Relaxed crystal structures

YZr3N4 (Pm-3m), relaxed in PBEsol:
{"group": "Pm-3m", "cell": {"a": 4.617}, "sites": [["Y", "1a", 0, 0, 0], ["Zr", "3c", 0, 0.5, 0.5], ["N", "1b", 0.5, 0.5, 0.5], ["N", "3d", 0.5, 0, 0]]}

Y8Zr24BN32 (R3m), no spin, relaxed in r2SCAN:
{"group": "R3m", "cell": {"a": 13.268, "c": 16.154}, "sites": [["Y", "3a", 0, 0, 0], ["Y", "3a", 0, 0, 0.4889], ["Y", "9b", 0.1664, 0.8336, 0.8221], ["Y", "9b", 0.1673, 0.8327, 0.3226], ["Zr", "9b", 0.0817, 0.9183, 0.6572], ["Zr", "9b", 0.0898, 0.9102, 0.1578], ["Zr", "9b", 0.2499, 0.7501, 0.9916], ["Zr", "9b", 0.2517, 0.7483, 0.489], ["Zr", "18c", 0.0018, 0.2496, 0.4876], ["Zr", "18c", 0.0822, 0.415, 0.6547], ["B", "3a", 0, 0, 0.236], ["N", "3a", 0, 0, 0.1452], ["N", "3a", 0, 0, 0.7397], ["N", "9b", 0.0821, 0.9179, 0.9069], ["N", "9b", 0.084, 0.916, 0.407], ["N", "9b", 0.1658, 0.8342, 0.5723], ["N", "9b", 0.1665, 0.8335, 0.0724], ["N", "9b", 0.2399, 0.7601, 0.7282], ["N", "9b", 0.2504, 0.7496, 0.2391], ["N", "18c", 0.0019, 0.2553, 0.2381], ["N", "18c", 0.0854, 0.4181, 0.4059]]}
